Relaxed structures: Rb2AgP

Superlattices of Rb2AgP and Rb2CuP were built with (001) interfaces. Each has n planes of Ag and then n of Cu, and n was varied. Indices refer to the conventional cell of the ordered crystal (Cmcm). Each stands free: its atoms and lattice relaxed, so the two kinds of layer share one in-plane lattice. The two pure crystals are given unstrained, in the same structure.

Rb2AgP (Cmcm), relaxed in HSE06 (VASP):
{"group": "Cmcm", "cell": {"a": 10.39, "b": 7.916, "c": 6.208}, "sites": [["Ag", "4a", 0, 0, 0], ["P", "4c", 0, 0.2399, 0.75], ["Rb", "8g", 0.1701, 0.3598, 0.25]]}

Rb4CuAgP2 (C2/m), 1 + 1 superlattice, relaxed in PBEsol (Quantum ESPRESSO):
{"group": "C2/m", "cell": {"a": 7.63, "b": 10.236, "c": 5.962, "beta": 91.35}, "sites": [["Ag", "2c", 0, 0, 0.5], ["Cu", "2a", 0, 0, 0], ["P", "4i", 0.2331, 0, 0.232], ["Rb", "8j", 0.1432, 0.3305, 0.2498]]}

Rb4CuAgP2 (C2/m), 1 + 1 superlattice, relaxed in r2SCAN (VASP):
{"group": "C2/m", "cell": {"a": 7.716, "b": 10.363, "c": 6.056, "beta": 91.52}, "sites": [["Ag", "2c", 0, 0, 0.5], ["Cu", "2a", 0, 0, 0], ["P", "4i", 0.2301, 0, 0.2319], ["Rb", "8j", 0.1427, 0.3311, 0.2499]]}

Rb4CuAgP2 (Amm2), 2 + 2 superlattice, relaxed in PBEsol (Quantum ESPRESSO):
{"group": "Amm2", "cell": {"a": 11.915, "b": 10.238, "c": 7.637}, "sites": [["Ag", "4c", 0.1292, 0, 0.0065], ["Cu", "4c", 0.3798, 0, 0.9924], ["P", "2a", 0, 0, 0.251], ["P", "2b", 0.5, 0, 0.2157], ["P", "4c", 0.2606, 0, 0.7667], ["Rb", "4d", 0, 0.1698, 0.6484], ["Rb", "4e", 0.5, 0.1694, 0.6396], ["Rb", "8f", 0.2546, 0.1693, 0.3565]]}

Rb4CuAgP2 (Amm2), 2 + 2 superlattice, relaxed in r2SCAN (VASP):
{"group": "Amm2", "cell": {"a": 12.103, "b": 10.365, "c": 7.723}, "sites": [["Ag", "4c", 0.129, 0, 0.0072], ["Cu", "4c", 0.3796, 0, 0.9912], ["P", "2a", 0, 0, 0.2497], ["P", "2b", 0.5, 0, 0.2108], ["P", "4c", 0.2603, 0, 0.7694], ["Rb", "4d", 0, 0.1691, 0.6493], ["Rb", "4e", 0.5, 0.1689, 0.6386], ["Rb", "8f", 0.2546, 0.1687, 0.3571]]}

Rb2CuP (Cmcm), relaxed in PBEsol (Quantum ESPRESSO) (doubtful: two programs disagree under PBEsol):
{"group": "Cmcm", "cell": {"a": 10.249, "b": 7.438, "c": 5.888}, "sites": [["Cu", "4a", 0, 0, 0], ["P", "4c", 0, 0.2236, 0.75], ["Rb", "8g", 0.1679, 0.3525, 0.25]]}

Rb2CuP (Cmcm), relaxed in r2SCAN (VASP) (doubtful: two programs disagree under PBEsol):
{"group": "Cmcm", "cell": {"a": 10.392, "b": 7.508, "c": 5.997}, "sites": [["Cu", "4a", 0, 0, 0], ["P", "4c", 0, 0.2196, 0.75], ["Rb", "8g", 0.1672, 0.3524, 0.25]]}
